Relaxed point defects in AgO15Sc6Ga3Au2 (P-6m2)

Each is one defect in a periodic cell, named by the atoms that it adds and removes. Nearby atoms may have rearranged, and its site needn't be the most stable one. Unless it was free, the lattice is the bulk crystal's, which may come from another functional.

Sc in place of one O atom (Ag9Au18Ga27O134Sc55, charge +1), relaxed in r2SCAN:
243
Lattice="9.7847 0 0 4.8924 8.4738 0 0 0 36.0275" pbc="T T T"
Ag 3.295 1.862 0
Ag 6.525 1.927 0.002
Ag 9.743 1.862 0.001
Ag 4.846 4.685 0.004
Ag 8.192 4.683 0.005
Ag 11.417 4.747 0
Ag 9.738 7.509 0.002
Ag 13.083 7.509 0
Ag 6.523 7.575 0.007
O 9.771 1.814 2.063
O 3.31 1.909 2.062
O 6.46 1.912 2.063
O 4.88 4.64 2.065
O 8.203 4.734 2.066
O 11.351 4.737 2.062
O 9.772 7.462 2.063
O 6.459 7.56 2.066
O 13.095 7.558 2.061
Sc 11.404 8.467 2.945
Sc 8.143 2.82 2.967
Sc 11.404 2.82 2.951
Sc 6.514 5.643 2.955
Sc 13.034 5.643 2.958
Sc 8.144 8.467 2.964
Sc 4.883 2.82 3.231
Sc 9.773 5.643 3.236
Sc 14.667 8.468 3.23
O 4.89 0.832 4.058
O 1.712 0.993 4.056
O 8.05 0.982 4.057
O 9.781 3.657 4.057
O 3.161 3.815 4.058
O 6.602 3.816 4.056
O 4.882 6.482 4.057
O 8.053 6.638 4.058
O 11.5 6.644 4.061
O 4.887 2.823 5.726
O 9.775 5.644 5.72
O 14.672 8.472 5.732
Ga 1.623 0.938 5.984
Ga 4.884 0.945 5.985
Ga 8.15 0.941 5.979
Ga 3.259 3.758 5.984
Ga 6.513 3.761 5.988
Ga 9.778 3.769 5.99
Ga 4.89 6.589 5.979
Ga 8.152 6.585 5.99
Ga 11.401 6.583 5.984
O 8.147 2.826 6.152
O 11.408 2.824 6.169
O 6.52 5.643 6.164
O 13.04 5.644 6.182
O 8.149 8.47 6.162
O 11.407 8.472 6.19
O 1.53 0.883 7.927
O 8.25 0.894 7.918
O 4.87 1.067 7.93
O 3.359 3.688 7.931
O 6.411 3.699 7.934
O 9.773 3.882 7.935
O 8.251 6.527 7.934
O 11.284 6.514 7.919
O 4.894 6.699 7.918
Sc 6.502 0.001 8.733
Sc 3.252 5.631 8.74
Sc 8.136 2.823 8.788
Sc 11.412 2.822 8.78
Sc 6.513 5.635 8.779
Sc 8.149 8.472 8.783
Sc 9.771 5.641 9.141
Sc 14.669 8.469 9.091
Sc 4.88 2.818 9.158
O 12.952 7.481 9.8
O 3.179 1.837 9.933
O 6.589 1.826 9.899
O 9.779 1.963 9.869
O 8.066 4.66 9.921
O 11.482 4.664 9.911
O 4.878 4.795 9.899
O 6.589 7.486 9.866
O 9.781 7.613 9.908
Au 12.739 7.363 11.771
Au 6.522 1.867 11.933
Au 9.837 2.056 11.875
Au 11.422 4.643 11.947
Au 4.876 4.716 11.932
Au 6.697 7.493 11.87
Au 9.729 7.567 11.944
Au 3.197 1.85 11.979
Au 8.076 4.667 11.957
Sc 14.475 8.353 13.733
O 12.692 7.332 13.768
O 9.849 1.942 13.896
O 6.613 7.558 13.891
O 3.175 1.835 14.047
O 6.458 1.878 13.97
O 11.372 4.637 14.005
O 4.853 4.654 13.969
O 8.103 4.681 14.006
O 9.699 7.532 14.002
Sc 4.856 2.805 14.922
Sc 9.749 5.63 14.947
Sc 8.101 2.81 15.04
Sc 6.484 5.612 15.036
Sc 12.981 5.595 15.005
Sc 11.336 8.447 15.004
Sc 11.388 2.812 15.091
Sc 8.128 8.458 15.088
O 8.259 0.794 15.505
O 4.817 6.766 15.487
O 4.887 0.95 16.041
O 6.449 3.726 15.983
O 3.267 3.758 16.038
O 9.766 3.786 16.042
O 8.158 6.57 16.044
O 11.37 6.568 16.046
O 1.563 0.903 16.166
Sc 14.579 8.418 16.507
O 6.707 0.104 17.934
O 8.115 2.871 17.892
O 6.537 5.6 17.896
O 3.432 5.75 17.928
O 3.308 0.04 18.039
Ga 4.987 0.932 18.021
O 1.685 2.863 18.032
Ga 9.788 3.772 18.024
Ga 3.3 3.854 18.021
Ga 8.151 6.603 18.026
Ga 11.536 6.664 18.032
Ga 6.518 3.768 18.052
O 4.898 2.829 18.189
O 9.844 5.692 18.212
Ga 1.638 0.964 18.266
Ga 8.401 1.069 18.446
Ga 5.103 6.737 18.444
O 4.965 0.877 20.009
O 9.754 3.688 19.997
O 3.243 3.863 20.011
O 8.068 6.608 20.001
O 11.538 6.661 20.003
O 1.577 0.913 20.128
O 6.608 3.816 20.063
O 8.206 0.966 20.278
O 4.936 6.622 20.28
Sc 9.807 5.664 20.777
Sc 4.915 2.838 20.859
Sc 11.435 2.868 21.063
Sc 8.2 8.47 21.069
Sc 6.521 0.004 21.167
Sc 8.165 2.875 21.23
Sc 3.264 5.645 21.177
Sc 6.571 5.636 21.228
Sc 0.03 0.017 21.383
O 3.312 1.913 21.975
O 11.354 4.742 21.998
O 9.785 7.465 22.001
O 6.464 1.93 22.051
O 9.855 1.964 22.132
O 4.904 4.634 22.056
O 8.275 4.778 22.053
O 6.625 7.555 22.142
O 13.026 7.521 22.151
Au 3.312 1.931 24.036
Au 6.458 1.891 24.089
Au 4.927 4.655 24.094
Au 11.36 4.715 24.053
Au 8.226 4.776 24.095
Au 9.814 7.489 24.06
Au 9.846 1.894 24.152
Au 6.531 7.53 24.166
Au 13.06 7.567 24.169
O 6.456 1.86 26.12
O 3.295 1.953 26.081
O 4.955 4.663 26.127
O 11.354 4.697 26.092
O 8.173 4.78 26.127
O 9.845 7.49 26.101
O 9.834 1.814 26.161
O 6.441 7.514 26.178
O 13.083 7.614 26.178
Sc 3.27 0.004 26.913
Sc 8.152 2.824 26.926
Sc 3.267 5.647 26.923
Sc 1.642 2.827 27.114
Sc 6.521 0.002 27.17
Sc 6.527 5.646 27.199
Sc 0.004 0.002 27.33
Sc 4.893 2.824 27.254
Sc 9.791 5.65 27.253
O 1.756 0.942 28.104
O 4.816 0.875 28.095
O 8.118 1.055 28.113
O 6.626 3.726 28.101
O 9.733 3.698 28.093
O 3.229 3.856 28.092
O 4.813 6.504 28.117
O 11.512 6.557 28.097
O 8.151 6.698 28.098
O 0.008 0.004 29.821
O 4.894 2.828 29.847
O 6.533 5.649 29.927
O 9.789 5.649 29.855
Ga 1.644 0.948 30.04
Ga 4.893 0.941 30.039
Ga 8.151 0.947 30.046
O 1.634 2.83 30.01
Ga 3.26 3.77 30.036
Ga 6.53 3.766 30.045
Ga 9.789 3.765 30.035
Ga 8.159 6.595 30.043
Ga 11.42 6.59 30.04
O 11.415 8.473 29.953
Ga 4.897 6.586 30.051
O 3.269 0.001 30.288
O 8.16 2.829 30.287
O 3.263 5.649 30.286
O 8.18 0.847 31.979
O 1.541 0.958 31.981
O 4.968 1.007 31.981
O 3.295 3.68 31.983
O 6.437 3.802 31.981
O 9.849 3.835 31.985
O 8.17 6.498 31.982
O 11.33 6.621 31.982
O 4.972 6.655 31.979
Sc 3.264 -0.001 32.807
Sc 8.158 2.826 32.808
Sc 3.263 5.647 32.808
Sc 1.633 2.825 33.019
Sc 11.417 8.473 33.04
Sc 0.004 0 33.091
Sc 4.894 2.825 33.085
Sc 6.527 5.649 33.052
Sc 9.787 5.648 33.082
O 3.249 1.828 33.971
O 6.585 1.903 33.975
O 9.747 1.923 33.972
O 4.852 4.747 33.979
O 8.145 4.651 33.979
O 11.476 4.725 33.972
O 13.038 7.475 33.974
O 6.583 7.552 33.981
O 9.743 7.571 33.975

Sc in place of one O atom (Ag9Au18Ga27O134Sc55, charge +3), loosely relaxed in r2SCAN:
243
Lattice="9.7847 0 0 4.8924 8.4738 0 0 0 36.0275" pbc="T T T"
Ag 3.264 1.939 0
Ag 6.473 1.85 0
Ag 9.836 1.859 -0.002
Ag 4.944 4.682 0.001
Ag 11.362 4.674 0.001
Ag 8.155 4.764 0.001
Ag 6.475 7.499 -0.003
Ag 9.839 7.506 0.003
O 9.788 1.824 2.084
O 3.314 1.913 2.087
O 6.471 1.908 2.088
O 4.895 4.647 2.088
O 8.209 4.739 2.088
O 11.361 4.734 2.089
O 9.787 7.468 2.09
O 6.472 7.556 2.083
O 13.097 7.561 2.082
Sc 1.631 2.824 2.98
Sc 8.154 2.824 2.968
Sc 3.26 5.645 2.967
Sc 6.525 5.645 2.979
Sc 8.155 8.471 2.968
Sc 11.414 8.47 2.978
Sc 4.893 2.822 3.229
Sc 9.785 5.646 3.239
Sc 4.892 8.471 3.209
O 4.891 0.839 4.108
O 1.717 0.986 4.104
O 8.073 0.989 4.103
O 9.784 3.66 4.11
O 3.176 3.817 4.108
O 6.614 3.813 4.107
O 4.891 6.493 4.104
O 8.065 6.643 4.11
O 11.509 6.64 4.109
O 4.895 2.825 5.828
O 9.786 5.648 5.82
O 0.002 -0.001 5.855
Ga 1.635 0.942 6.01
Ga 4.892 0.944 6.021
Ga 8.153 0.943 6.008
Ga 3.266 3.764 6.021
Ga 6.523 3.763 6.021
Ga 9.786 3.767 6.024
Ga 4.894 6.587 6.008
Ga 8.157 6.589 6.023
Ga 11.415 6.589 6.022
O 3.265 0 6.268
O 6.522 0.001 6.264
O 1.635 2.826 6.263
O 8.154 2.825 6.266
O 3.263 5.646 6.268
O 6.525 5.646 6.262
O 1.542 0.89 7.999
O 8.243 0.889 7.998
O 4.892 1.066 8.012
O 3.371 3.701 8.012
O 6.417 3.702 8.012
O 9.786 3.884 8.008
O 8.258 6.527 8.007
O 11.309 6.528 8.003
O 4.896 6.69 7.998
Sc 3.274 0.004 8.818
Sc 6.508 0.004 8.812
Sc 1.645 2.829 8.816
Sc 8.14 2.828 8.82
Sc 3.26 5.63 8.815
Sc 6.523 5.629 8.816
Sc 4.89 8.469 9.084
Sc 4.892 2.821 9.219
Sc 9.784 5.646 9.178
O 12.963 7.481 9.941
O 3.186 1.838 10.019
O 6.6 1.836 10.021
O 9.787 1.97 9.953
O 8.086 4.659 10.019
O 11.49 4.672 10.016
O 4.895 4.793 10.021
O 6.604 7.486 9.951
O 9.781 7.61 10.014
Au 9.799 2.361 11.939
Au 6.902 7.265 11.939
Au 12.624 7.311 11.93
Au 11.457 4.677 12.05
Au 9.791 7.589 12.046
Au 6.556 1.829 12.056
Au 3.211 1.895 12.051
Au 8.097 4.685 12.051
Au 4.936 4.765 12.056
Sc 9.783 0.008 12.932
O 9.832 1.736 14.054
O 6.475 1.821 14.107
O 3.229 1.959 14.104
O 4.974 4.705 14.107
O 11.358 4.663 14.095
O 8.137 4.787 14.094
O 9.857 7.511 14.092
O 6.365 7.57 14.05
O 13.161 7.655 14.051
Sc 3.284 0.009 14.903
Sc 8.136 2.845 14.903
Sc 3.256 5.629 14.904
Sc 4.89 2.827 15.21
Sc 9.783 5.653 15.243
Sc 6.492 0.016 15.283
Sc 1.657 2.848 15.286
Sc 6.524 5.62 15.292
Sc 9.783 0.004 15.696
O 1.73 0.879 16.139
O 4.782 0.89 16.077
O 8.163 1.065 16.144
O 6.627 3.701 16.079
O 9.685 3.689 16.055
O 3.269 3.894 16.077
O 4.784 6.544 16.146
O 11.534 6.55 16.053
O 8.134 6.721 16.054
O 6.53 0.011 17.809
O 1.634 2.817 17.806
O 4.892 2.829 17.808
O 6.511 5.654 17.802
O 9.784 5.652 17.77
Ga 1.54 0.909 18.128
Ga 8.23 0.884 18.129
Ga 4.892 0.951 18.085
Ga 3.266 3.767 18.084
Ga 6.519 3.767 18.084
Ga 9.784 3.762 18.067
Ga 8.148 6.595 18.067
Ga 11.419 6.597 18.066
Ga 4.906 6.69 18.129
O 3.243 0.014 18.277
O 8.152 2.804 18.285
O 3.28 5.664 18.28
O 8.192 0.797 20.003
O 1.487 0.984 20.004
O 4.997 1.003 19.983
O 3.257 3.648 19.981
O 6.418 3.832 19.98
O 9.892 3.831 19.969
O 8.152 6.469 19.968
O 4.999 6.699 20.003
O 11.305 6.654 19.969
Sc 8.156 2.832 20.802
Sc 13.037 5.652 20.804
Sc 8.155 8.469 20.805
Sc 9.783 5.65 21.14
Sc 4.891 2.826 21.16
Sc 11.412 2.839 21.163
Sc 6.532 5.646 21.163
Sc 11.403 8.468 21.162
Sc 9.784 0.001 21.258
O 3.253 1.797 21.963
O 6.605 1.924 21.962
O 9.707 1.949 21.987
O 8.157 4.622 21.967
O 4.815 4.76 21.963
O 11.489 4.759 21.969
O 13.026 7.438 21.987
O 6.619 7.568 21.988
O 9.705 7.573 21.969
Au 3.297 1.831 24.021
Au 6.565 1.947 24.021
Au 9.707 1.891 24.041
Au 4.819 4.706 24.022
Au 8.193 4.66 24.024
Au 11.454 4.775 24.027
Au 9.704 7.523 24.028
Au 13.071 7.478 24.04
Au 6.572 7.593 24.041
O 3.322 1.843 26.049
O 6.528 1.955 26.049
O 4.822 4.672 26.049
O 9.715 1.843 26.063
O 8.215 4.67 26.052
O 11.418 4.781 26.054
O 9.715 7.495 26.054
O 13.11 7.495 26.063
O 6.524 7.607 26.064
Sc 11.413 2.822 26.863
Sc 6.519 5.646 26.863
Sc 11.411 8.472 26.863
Sc 4.889 2.822 27.152
Sc 8.15 2.824 27.188
Sc 9.781 5.647 27.163
Sc 13.043 5.646 27.19
Sc 8.152 8.472 27.19
Sc 14.674 8.472 27.176
O 4.984 0.897 28.044
O 8.061 0.887 28.048
O 1.628 1.048 28.047
O 3.175 3.707 28.045
O 9.877 3.719 28.045
O 6.513 3.869 28.043
O 4.985 6.538 28.047
O 8.065 6.532 28.047
O 11.408 6.695 28.045
O 0 0.001 29.845
O 3.263 0.001 29.827
O 8.154 2.827 29.827
O 13.045 5.65 29.827
O 4.893 2.826 29.86
O 9.785 5.65 29.853
Ga 1.632 0.945 30.001
Ga 4.894 0.942 29.999
Ga 8.151 0.942 30.001
Ga 3.26 3.766 29.999
Ga 6.522 3.769 29.999
Ga 9.786 3.766 30
Ga 4.894 6.59 30.001
Ga 8.153 6.59 30
Ga 11.414 6.593 30
O 6.522 0.001 30.244
O 1.632 2.827 30.244
O 6.524 5.65 30.244
O 1.635 0.847 31.944
O 4.807 0.982 31.945
O 8.232 0.994 31.944
O 6.528 3.673 31.945
O 3.339 3.819 31.946
O 9.699 3.808 31.945
O 11.419 6.497 31.946
O 4.807 6.633 31.944
O 8.232 6.643 31.946
Sc 11.413 2.824 32.775
Sc 6.52 5.647 32.775
Sc 11.412 8.472 32.776
Sc 4.889 2.823 33.026
Sc 8.151 2.823 33.045
Sc 9.782 5.648 33.028
Sc 13.043 5.647 33.045
Sc 8.152 8.472 33.045
Sc 14.674 8.473 33.027
O 6.517 1.827 33.964
O 3.214 1.913 33.964
O 9.835 1.908 33.964
O 4.941 4.733 33.966
O 8.106 4.738 33.965
O 11.409 4.652 33.965
O 6.516 7.476 33.963
O 9.835 7.557 33.967
O 12.999 7.563 33.963
Ag 13.046 7.587 36.024

Sc in place of one O atom (Ag9Au18Ga27O134Sc55, charge -1), loosely relaxed in r2SCAN:
243
Lattice="9.7847 0 0 4.8924 8.4738 0 0 0 36.0275" pbc="T T T"
Ag 3.086 1.952 0.046
Ag 10.579 4.527 0.018
Ag 9.946 7.387 0.021
Ag 6.432 7.634 0.02
Ag 12.999 7.774 0.009
Ag 10.023 1.684 0.226
Sc 7.749 3.058 0.902
O 13.031 7.494 2.135
O 3.239 1.837 2.191
O 11.549 4.626 2.199
O 4.939 4.785 2.194
O 6.623 7.462 2.166
O 9.857 7.606 2.197
O 6.885 1.943 2.31
O 8.074 4.377 2.348
Sc 4.949 2.815 2.884
Sc 9.831 5.591 2.876
Sc 4.944 8.36 2.991
Sc 3.301 5.62 3.144
Sc 6.527 5.624 3.198
Sc 8.215 8.446 3.216
Sc 11.475 8.43 3.23
Sc 1.799 2.872 3.286
Sc 8.088 2.851 3.787
O 1.523 0.92 4.11
O 4.976 1.05 4.142
O 8.275 6.475 4.137
O 8.364 0.837 4.219
O 3.426 3.698 4.177
O 9.878 3.799 4.191
O 11.374 6.519 4.152
O 4.948 6.671 4.182
O 6.352 3.749 4.305
O 8.192 8.466 5.891
O 1.705 2.809 5.992
O 8.176 2.821 5.978
O 3.311 5.634 6.013
O 11.466 8.459 5.983
Ga 1.674 0.929 6.075
Ga 4.938 0.928 6.079
Ga 3.322 3.761 6.12
Ga 9.865 3.75 6.141
O 6.57 5.663 6.098
Ga 4.932 6.576 6.116
Ga 8.208 6.58 6.068
Ga 11.462 6.57 6.078
Ga 8.208 0.895 6.158
Ga 6.517 3.788 6.207
O 4.916 2.795 6.435
O 9.833 5.628 6.363
O 4.956 8.453 6.4
O 4.927 0.804 8.042
O 1.776 0.976 8.044
O 8.134 6.646 8.042
O 11.543 6.624 8.05
O 8.116 0.989 8.073
O 9.816 3.637 8.063
O 3.212 3.807 8.077
O 6.658 3.778 8.104
O 4.915 6.481 8.076
Sc 9.828 5.639 8.847
Sc 4.919 2.792 8.869
Sc 4.945 8.456 8.861
Sc 6.564 5.643 9.136
Sc 1.679 2.804 9.162
Sc 8.195 2.804 9.224
Sc 3.298 5.634 9.175
Sc 11.451 8.445 9.155
Sc 8.2 8.452 9.158
O 3.369 1.898 10.05
O 4.943 4.619 10.037
O 8.259 4.745 10.039
O 11.383 4.724 10.045
O 9.831 7.44 10.047
O 6.504 7.55 10.033
O 13.147 7.561 10.049
O 9.84 1.788 10.052
O 6.492 1.884 10.052
Au 3.294 1.864 12.088
Au 6.554 1.865 12.088
Au 9.821 1.874 12.088
Au 4.915 4.696 12.069
Au 8.184 4.693 12.075
Au 11.447 4.696 12.081
Au 6.561 7.53 12.07
Au 9.815 7.519 12.084
Au 13.073 7.518 12.087
O 3.2 1.829 14.118
O 6.609 1.843 14.12
O 9.789 1.961 14.118
O 8.101 4.648 14.103
O 11.501 4.665 14.115
O 4.887 4.779 14.1
O 6.609 7.502 14.101
O 12.985 7.479 14.119
O 9.787 7.61 14.117
Sc 4.898 2.816 14.883
Sc 9.795 5.642 14.881
Sc 4.899 8.469 14.883
Sc 6.53 5.642 15.146
Sc 1.639 2.819 15.209
Sc 8.161 2.819 15.24
Sc 3.269 5.643 15.237
Sc 8.161 8.466 15.242
Sc 11.422 8.466 15.209
O 1.534 0.883 16.084
O 8.262 0.87 16.085
O 4.91 1.055 16.085
O 3.37 3.698 16.083
O 6.428 3.728 16.078
O 9.8 3.88 16.082
O 8.243 6.51 16.077
O 11.318 6.533 16.084
O 4.924 6.692 16.076
O 1.64 2.822 17.846
O 8.16 2.822 17.818
O 3.271 5.649 17.815
O 8.165 8.468 17.81
O 11.423 8.471 17.849
O 6.531 5.647 17.913
Ga 1.643 0.938 18.029
Ga 4.9 0.937 18.031
Ga 8.161 0.937 18.028
Ga 3.267 3.766 18.029
Ga 6.529 3.767 18.02
Ga 9.792 3.763 18.027
Ga 4.903 6.586 18.021
Ga 8.159 6.586 18.02
Ga 11.425 6.589 18.032
O 4.899 2.823 18.282
O 9.792 5.648 18.283
O 4.904 8.469 18.282
O 8.064 0.996 19.949
O 9.788 3.648 19.947
O 4.889 0.822 19.953
O 1.746 0.989 19.952
O 3.169 3.83 19.953
O 6.63 3.805 19.951
O 4.878 6.475 19.955
O 11.527 6.639 19.955
O 8.073 6.661 19.954
Sc 4.896 2.82 20.746
Sc 9.791 5.648 20.746
Sc 4.898 8.467 20.746
Sc 1.638 2.822 21.081
Sc 8.158 2.82 21.085
Sc 3.269 5.647 21.113
Sc 6.526 5.646 21.06
Sc 8.158 8.468 21.108
Sc 11.421 8.466 21.083
O 9.795 1.797 21.916
O 3.338 1.93 21.935
O 6.455 1.914 21.916
O 4.907 4.624 21.933
O 11.347 4.739 21.937
O 8.231 4.752 21.91
O 9.797 7.449 21.936
O 6.453 7.56 21.931
O 13.121 7.579 21.94
Au 8.224 4.74 23.948
Au 9.76 1.823 23.954
Au 3.33 1.9 23.982
Au 6.467 1.929 23.953
Au 4.858 4.656 23.981
Au 11.378 4.768 23.985
Au 9.746 7.48 23.983
Au 13.12 7.55 23.989
Au 6.486 7.582 23.979
O 9.734 1.832 25.974
O 3.323 1.867 26.009
O 6.474 1.956 25.973
O 4.824 4.668 26.009
O 8.215 4.721 25.968
O 11.385 4.795 26.014
O 9.708 7.493 26.009
O 13.111 7.523 26.016
O 6.502 7.615 26.006
Sc 6.503 0.004 26.8
Sc 11.41 2.832 26.817
Sc 6.508 5.667 26.797
Sc 8.142 2.836 26.933
Sc 3.246 0.011 27.118
Sc 13.034 5.657 27.113
Sc 9.777 0.011 27.174
Sc 4.875 2.835 27.171
Sc 9.769 5.657 27.169
O 4.978 0.884 27.969
O 8.042 0.975 27.968
O 1.631 1.057 27.959
O 3.149 3.745 27.968
O 9.794 3.688 27.963
O 6.582 3.857 27.963
O 4.973 6.526 27.979
O 8.041 6.55 27.974
O 11.42 6.718 27.983
O 3.246 0.02 29.708
O 9.786 0.011 29.657
O 4.871 2.841 29.655
O 9.779 5.659 29.69
O 13.038 5.655 29.748
Ga 8.146 0.947 29.903
Ga 4.873 0.96 29.935
Ga 6.513 3.788 29.892
Ga 9.793 3.767 29.915
Ga 8.151 6.614 29.938
Ga 1.623 0.954 29.957
O 1.632 2.822 30.046
O 8.149 2.839 30.003
Ga 3.247 3.773 29.966
Ga 4.88 6.609 29.951
Ga 11.409 6.601 29.951
O 6.502 0.019 30.142
O 6.521 5.677 30.143
O 8.281 0.883 31.815
O 4.758 1.015 31.844
O 6.386 3.701 31.793
O 9.814 3.854 31.837
O 8.248 6.693 31.846
O 1.615 0.861 31.873
O 3.314 3.798 31.875
O 11.399 6.498 31.858
O 4.78 6.686 31.857
Sc 6.519 0.021 32.686
Sc 6.488 5.646 32.668
Sc 8.151 2.821 32.751
Sc 11.387 2.843 32.854
Sc 3.25 0.014 32.98
Sc 9.766 0.029 33.03
Sc 4.888 2.856 32.989
Sc 9.787 5.643 32.986
Sc 13.026 5.653 33.016
O 8.04 4.681 33.634
O 6.591 1.825 33.682
O 9.774 1.938 33.882
O 11.424 4.669 33.919
O 4.922 4.794 33.85
O 6.524 7.491 33.934
O 9.839 7.609 33.899
O 12.974 7.575 33.945
O 3.186 1.903 33.951
Ag 5.768 1.506 35.734
Ag 8.05 5.496 35.689
Ag 5.301 4.159 35.951
